Relaxed structures: Fm-3m TiC(100) on P213 FeSi(100)

2 cells of TiC(100) on 1 of FeSi(100), with [010] along [010]; the film is strained by +1.7% and +1.7% in the plane and −0.6% along its normal. The learned potential PET-MAD placed the film on the substrate, for up to three pairs of terminations. DFT then relaxed up to 6 Å on each side of the interface, with the rest of the substrate held and the rest of the film rigid, and the same atoms of each slab alone.

The interface (12 C, 22 Fe, 22 Si and 12 Ti atoms), relaxed in r2SCAN+rVV10:
68
Lattice="4.3987 0 0 0 4.3987 0 0 0 50.4" pbc="T T F"
Si 3.885 1.784 7.516
Fe 1.69 2.608 7.55
Si 1.798 0.404 8.183
Fe 3.938 3.939 8.393
Fe 0.479 1.694 9.624
Si 2.604 2.604 9.661
Si 0.401 3.992 10.487
Fe 2.691 0.493 10.579
Fe 1.706 2.692 11.777
Si 3.991 1.797 11.874
Si 1.798 0.401 12.67
Fe 3.902 3.902 12.765
Fe 0.497 1.703 13.971
Si 2.601 2.601 14.067
Si 0.401 3.997 14.869
Fe 2.696 0.497 14.965
Fe 1.703 2.696 16.171
Si 3.997 1.798 16.266
Si 1.798 0.401 17.069
Fe 3.902 3.902 17.164
Fe 0.497 1.703 18.37
Si 2.601 2.601 18.465
Si 0.401 3.997 19.268
Fe 2.696 0.497 19.363
Fe 1.703 2.696 20.569
Si 3.997 1.798 20.665
Si 1.798 0.401 21.467
Fe 3.902 3.902 21.563
Fe 0.497 1.703 22.769
Si 2.601 2.601 22.864
Si 0.401 3.997 23.667
Fe 2.696 0.497 23.762
Fe 1.703 2.696 24.968
Si 3.997 1.798 25.063
Si 1.797 0.403 25.868
Fe 3.903 3.903 25.953
Fe 0.501 1.705 27.155
Si 2.611 2.613 27.259
Si 0.41 3.991 28.055
Fe 2.689 0.509 28.15
Fe 1.726 2.706 29.331
Si 4.046 1.696 29.482
Si 1.715 0.55 30.296
Fe 3.891 3.79 30.338
C 1.738 1.179 32.159
C 3.927 3.387 32.179
Ti 3.934 1.21 32.275
Ti 1.728 3.337 32.261
Ti 1.738 1.148 34.347
C 3.936 1.171 34.327
C 1.736 3.364 34.328
Ti 3.935 3.376 34.341
C 1.739 1.165 36.465
Ti 3.939 1.165 36.478
Ti 1.739 3.361 36.473
C 3.939 3.361 36.474
Ti 1.739 1.163 38.615
C 3.94 1.162 38.622
C 1.741 3.361 38.622
Ti 3.939 3.363 38.615
Ti 3.939 1.163 40.747
Ti 1.74 3.362 40.747
C 1.739 1.162 40.76
C 3.938 3.361 40.76
Ti 1.74 1.161 42.819
Ti 3.939 3.361 42.819
C 3.939 1.162 42.913
C 1.74 3.362 42.913

The strained slab of Fm-3m TiC(100) alone (12 C and 12 Ti atoms), relaxed in r2SCAN+rVV10:
24
Lattice="4.3987 0 0 0 4.3987 0 0 0 24" pbc="T T F"
C 1.767 1.18 6.637
C 3.966 3.379 6.637
Ti 3.966 1.18 6.726
Ti 1.767 3.379 6.726
Ti 1.767 1.18 8.797
C 3.966 1.18 8.779
C 1.767 3.379 8.779
Ti 3.966 3.379 8.797
C 1.767 1.18 10.92
Ti 3.967 1.18 10.932
Ti 1.767 3.379 10.932
C 3.966 3.379 10.92
Ti 1.767 1.181 13.072
C 3.967 1.179 13.078
C 1.768 3.378 13.078
Ti 3.966 3.38 13.072
C 1.766 1.179 15.216
Ti 3.966 1.18 15.204
Ti 1.767 3.38 15.204
C 3.966 3.378 15.216
Ti 1.768 1.179 17.275
Ti 3.967 3.378 17.275
C 3.967 1.18 17.369
C 1.768 3.379 17.369
